Relaxed surfaces of Sc3NbN4 (P63/mmc)

Miller indices refer to the conventional cell with roughly a = 3.1 Å, c = 21.0 Å. A slab's termination, or an adsorbate's site, needn't be the most stable one. Unless it was free, the lattice is the bulk crystal's, which may come from another functional.

A (10-10) slab (32 N, 8 Nb and 24 Sc atoms), relaxed in r2SCAN:
64
Lattice="3.1214 0 0 0 20.9322 0 0 0 30.2182" pbc="T T F"
Nb 0 15.699 7.807
N 1.561 14.373 8.454
N 1.561 17.026 8.454
Sc 0 13.074 9.344
Sc 0 18.324 9.344
N 1.561 11.789 10.171
N 1.561 19.609 10.171
Nb 1.561 15.699 10.269
Sc 0 10.488 11.064
N 0 14.363 11.113
N 0 17.035 11.113
Sc 0 20.911 11.064
N 1.561 1.288 11.94
N 1.561 9.178 11.94
Sc 1.561 13.065 11.996
Sc 1.561 18.333 11.996
N 0 11.751 12.844
N 0 19.647 12.844
Sc 0 2.56 12.852
Sc 0 7.906 12.852
Nb 0 15.699 12.93
Sc 1.561 0.002 13.75
Sc 1.561 10.464 13.75
N 1.561 3.878 13.755
N 1.561 6.589 13.755
N 1.561 14.377 13.805
N 1.561 17.021 13.805
N 0 1.314 14.633
Nb 0 5.233 14.587
N 0 9.152 14.633
Sc 0 13.081 14.689
Sc 0 18.318 14.689
Sc 1.561 2.615 15.529
Sc 1.561 7.852 15.529
N 1.561 11.781 15.585
Nb 1.561 15.699 15.631
N 1.561 19.618 15.585
N 0 3.911 16.413
N 0 6.555 16.413
Sc 0 -0.002 16.469
Sc 0 10.468 16.469
N 0 14.344 16.463
N 0 17.055 16.463
Nb 1.561 5.233 17.288
N 1.561 1.285 17.374
N 1.561 9.181 17.374
Sc 1.561 13.026 17.366
Sc 1.561 18.372 17.366
Sc 0 2.599 18.222
Sc 0 7.867 18.222
N 0 11.754 18.278
N 0 19.644 18.278
N 1.561 3.897 19.105
N 1.561 6.569 19.105
Sc 1.561 0.021 19.155
Sc 1.561 10.445 19.155
Nb 0 5.233 19.949
N 0 1.323 20.047
N 0 9.143 20.047
Sc 1.561 2.608 20.874
Sc 1.561 7.858 20.874
N 0 3.907 21.764
N 0 6.559 21.764
Nb 1.561 5.233 22.411

A (10-11) slab (32 N, 8 Nb and 24 Sc atoms), relaxed in r2SCAN with the first 41 atoms held:
64
Lattice="3.1214 0 0 1.5607 21.106 0 0 0 30.3692" pbc="T T F"
N 1.561 0.49 11.693
Nb 1.561 14.993 11.749
Sc 3.121 9.687 11.972
N 1.561 18.885 12.251
N 3.121 13.564 12.473
N 1.561 8.274 12.698
Sc 3.121 1.668 12.753
N 3.121 16.191 12.812
Sc 1.561 12.163 13.2
Sc 3.121 20.067 13.313
Sc 3.121 6.866 13.425
N 1.561 2.838 13.813
N 3.121 10.755 13.927
Sc 1.561 17.361 13.872
N 1.561 5.465 14.152
N 3.121 0.144 14.374
Nb 3.121 14.647 14.43
Sc 1.561 9.341 14.653
Nb 3.121 4.036 14.876
N 3.121 18.539 14.932
N 1.561 13.218 15.154
Sc 1.561 1.321 15.434
N 3.121 7.928 15.379
N 1.561 15.844 15.493
Sc 3.121 11.817 15.881
Sc 1.561 19.721 15.993
Sc 1.561 6.52 16.106
N 3.121 2.492 16.494
N 1.561 10.408 16.608
Sc 3.121 17.015 16.553
N 3.121 5.118 16.833
Nb 1.561 14.3 17.111
N 3.121 20.904 17.055
Sc 3.121 8.995 17.334
Nb 1.561 3.69 17.557
N 1.561 18.192 17.613
N 3.121 12.872 17.835
Sc 3.121 0.975 18.115
N 1.561 7.582 18.06
Sc 1.561 11.47 18.562
Sc 3.121 19.375 18.674
N 3.121 16.647 7.828
Sc 1.561 17.933 8.527
Nb 3.121 15.388 9.22
N 3.121 19.194 9.577
N 1.561 13.922 9.741
N 1.561 16.542 10.193
Sc 3.121 12.521 10.546
Sc 1.561 20.378 10.62
N 1.561 11.116 11.23
Sc 3.121 17.74 11.219
Sc 3.121 6.193 18.771
N 1.561 2.139 19.17
N 3.121 10.042 19.3
N 1.561 4.792 19.504
N 1.561 20.572 19.745
Sc 1.561 8.652 19.992
Nb 3.121 3.358 20.178
Sc 1.561 0.62 20.737
N 3.121 7.229 20.734
Sc 1.561 5.863 21.401
N 3.121 1.812 21.799
N 3.121 4.445 22.134
Nb 1.561 3.047 22.606

A (10-12) slab (32 N, 8 Nb and 24 Sc atoms), relaxed in r2SCAN:
64
Lattice="3.1214 0 0 0 21.6191 0 0 0 29.9416" pbc="T T F"
N 0 16.083 7.85
Sc 1.561 17.296 8.685
Nb 0 14.712 9.115
N 1.561 13.229 9.423
N 0 18.411 9.835
Sc 0 11.743 10.007
N 1.561 15.746 10.215
N 1.561 10.298 10.488
Sc 0 8.792 11.042
Sc 1.561 19.468 10.977
Sc 0 16.809 11.372
N 1.561 7.32 11.564
Nb 1.561 14.024 11.615
Sc 0 5.841 12.141
N 0 12.536 12.053
N 0 20.549 12.152
N 1.561 17.858 12.474
Sc 1.561 11.061 12.58
N 1.561 4.324 12.692
N 0 15.093 12.797
N 0 9.571 13.085
Sc 1.561 0.02 13.222
Nb 0 2.947 13.352
Sc 1.561 8.094 13.636
Sc 0 18.916 13.644
Sc 1.561 16.116 14.016
N 0 6.618 14.181
Nb 0 13.384 14.163
N 0 1.114 14.526
N 1.561 11.848 14.65
Sc 1.561 5.175 14.76
N 1.561 19.983 14.792
N 0 17.171 15.15
Sc 0 10.36 15.182
N 0 3.687 15.292
N 1.561 14.421 15.416
Nb 1.561 2.151 15.779
N 1.561 8.917 15.76
Sc 0 21.038 15.926
Sc 0 7.442 16.306
Sc 1.561 18.238 16.298
Nb 1.561 12.588 16.589
Sc 0 15.515 16.72
N 1.561 5.964 16.857
N 1.561 0.442 17.145
N 0 11.211 17.25
Sc 0 4.475 17.361
N 0 19.297 17.467
Sc 1.561 9.694 17.8
N 1.561 16.606 17.79
N 1.561 2.999 17.888
Nb 0 1.511 18.326
N 0 8.215 18.377
Sc 1.561 20.345 18.569
Sc 1.561 6.743 18.9
Sc 0 17.686 18.964
N 0 5.237 19.454
N 0 21.409 19.727
Sc 1.561 3.792 19.934
N 1.561 18.743 20.106
N 0 2.306 20.519
Nb 1.561 0.823 20.827
Sc 0 19.858 21.256
N 1.561 21.071 22.091

A (1 1 -2 16) slab (88 N, 22 Nb and 66 Sc atoms), relaxed in r2SCAN:
176
Lattice="5.4064 0 0 0 32.584 0 0 0 24.9505" pbc="T T F"
N 1.645 1.209 7.447
N 3.761 17.501 7.447
Sc 2.504 3.313 7.487
N 3.411 5.344 7.499
N 0.09 13.162 7.515
Sc 4.615 15.497 7.484
Sc 2.903 19.605 7.487
N 1.996 21.636 7.499
N 5.316 29.454 7.515
Sc 0.791 31.789 7.484
Sc 4.264 7.355 7.58
N 5.17 9.355 7.569
Sc 1.143 23.647 7.58
N 0.236 25.647 7.569
Nb 0.73 11.247 7.763
Nb 4.676 27.539 7.763
N 0.846 16.153 8.43
N 4.56 32.445 8.43
Sc 0.021 1.956 8.478
N 0.895 4.012 8.476
N 2.619 8.063 8.548
N 2.558 11.976 8.533
Sc 1.705 14.061 8.521
Sc 5.385 18.248 8.478
N 4.512 20.304 8.476
N 2.787 24.355 8.548
N 2.848 28.268 8.533
Sc 3.702 30.353 8.521
Sc 1.78 6.057 8.566
Sc 3.626 22.349 8.566
Nb 3.48 10.046 8.68
Nb 1.927 26.338 8.68
Sc 2.718 0.736 9.258
N 3.55 2.821 9.285
Sc 4.466 4.832 9.307
N 3.593 14.994 9.271
Sc 2.688 17.028 9.258
N 1.857 19.113 9.285
Sc 0.94 21.124 9.307
N 1.813 31.286 9.271
N 5.308 6.876 9.413
Sc 4.389 12.933 9.415
N 0.099 23.168 9.413
Sc 1.017 29.225 9.415
Nb 0.822 8.875 9.53
Nb 4.585 25.167 9.53
N 5.335 10.945 9.614
N 0.071 27.237 9.614
N 0.849 1.611 10.398
Sc 0.015 15.839 10.433
N 4.557 17.903 10.398
Sc 5.391 32.131 10.433
Sc 1.746 3.645 10.454
N 2.642 5.664 10.473
N 0.891 13.798 10.452
Sc 3.66 19.937 10.454
N 2.764 21.956 10.473
N 4.516 30.09 10.452
Nb 3.539 7.678 10.556
N 2.636 9.716 10.604
Sc 1.751 11.765 10.582
Nb 1.868 23.97 10.556
N 2.771 26.008 10.604
Sc 3.655 28.057 10.582
N 3.573 0.402 11.373
Sc 4.459 2.43 11.405
N 5.34 4.468 11.426
Sc 2.703 14.644 11.44
N 1.833 16.694 11.373
Sc 0.948 18.722 11.405
N 0.067 20.76 11.426
Sc 2.703 30.936 11.44
Nb 0.823 6.49 11.505
N 3.581 12.605 11.51
Nb 4.584 22.782 11.505
N 1.826 28.897 11.51
N 5.356 8.524 11.558
Sc 4.458 10.567 11.554
N 0.05 24.816 11.558
Sc 0.948 26.859 11.554
Sc 1.767 1.231 12.375
N 2.651 3.266 12.4
N 4.525 15.483 12.39
Sc 3.639 17.523 12.375
N 2.756 19.558 12.4
N 0.882 31.775 12.39
Nb 3.553 5.301 12.475
Sc 0 13.447 12.475
Nb 1.853 21.593 12.475
Sc 0 29.739 12.475
N 2.651 7.336 12.55
Sc 1.767 9.371 12.576
N 0.882 11.411 12.561
N 2.756 23.628 12.55
Sc 3.639 25.663 12.576
N 4.525 27.703 12.561
Sc 4.458 0.035 13.397
N 5.356 2.078 13.393
Nb 0.823 4.112 13.445
N 1.826 14.288 13.44
Sc 0.948 16.327 13.397
N 0.05 18.37 13.393
Nb 4.584 20.404 13.445
N 3.581 30.58 13.44
N 5.34 6.134 13.525
Sc 4.459 8.172 13.545
Sc 2.703 12.25 13.511
N 0.067 22.426 13.525
Sc 0.948 24.464 13.545
Sc 2.703 28.542 13.511
N 3.573 10.2 13.577
N 1.833 26.492 13.577
N 2.636 0.886 14.347
N 2.771 17.178 14.347
Nb 3.539 2.924 14.395
Sc 3.655 15.129 14.368
Nb 1.868 19.216 14.395
Sc 1.751 31.421 14.368
N 2.642 4.938 14.477
Sc 1.746 6.957 14.496
Sc 5.391 11.055 14.518
N 4.516 13.096 14.499
N 2.764 21.23 14.477
Sc 3.66 23.249 14.496
Sc 0.015 27.347 14.518
N 0.891 29.388 14.499
N 0.849 8.991 14.553
N 4.557 25.283 14.553
N 0.071 15.949 15.336
N 5.335 32.241 15.336
Nb 0.822 1.727 15.42
Nb 4.585 18.019 15.42
N 5.308 3.726 15.537
Sc 1.017 13.961 15.535
N 0.099 20.018 15.537
Sc 4.389 30.253 15.535
Sc 4.466 5.77 15.643
Sc 0.94 22.062 15.643
N 3.55 7.781 15.665
Sc 2.718 9.866 15.692
N 1.813 11.9 15.679
N 1.857 24.073 15.665
Sc 2.688 26.158 15.692
N 3.593 28.192 15.679
Nb 3.48 0.556 16.271
Nb 1.927 16.848 16.271
N 2.619 2.539 16.403
Sc 1.78 4.545 16.384
Sc 3.702 12.833 16.429
N 2.848 14.918 16.417
N 2.787 18.831 16.403
Sc 3.626 20.837 16.384
Sc 1.705 29.125 16.429
N 2.558 31.21 16.417
N 0.895 6.59 16.475
Sc 0.021 8.646 16.473
N 4.56 10.74 16.521
N 4.512 22.882 16.475
Sc 5.385 24.938 16.473
N 0.846 27.032 16.521
Nb 4.676 15.647 17.188
Nb 0.73 31.939 17.188
N 5.17 1.247 17.382
Sc 4.264 3.247 17.371
N 5.316 13.732 17.435
N 0.236 17.539 17.382
Sc 1.143 19.539 17.371
N 0.09 30.024 17.435
N 3.411 5.258 17.452
Sc 2.504 7.289 17.464
N 1.645 9.393 17.504
Sc 0.791 11.397 17.466
N 1.996 21.55 17.452
Sc 2.903 23.581 17.464
N 3.761 25.685 17.504
Sc 4.615 27.689 17.466
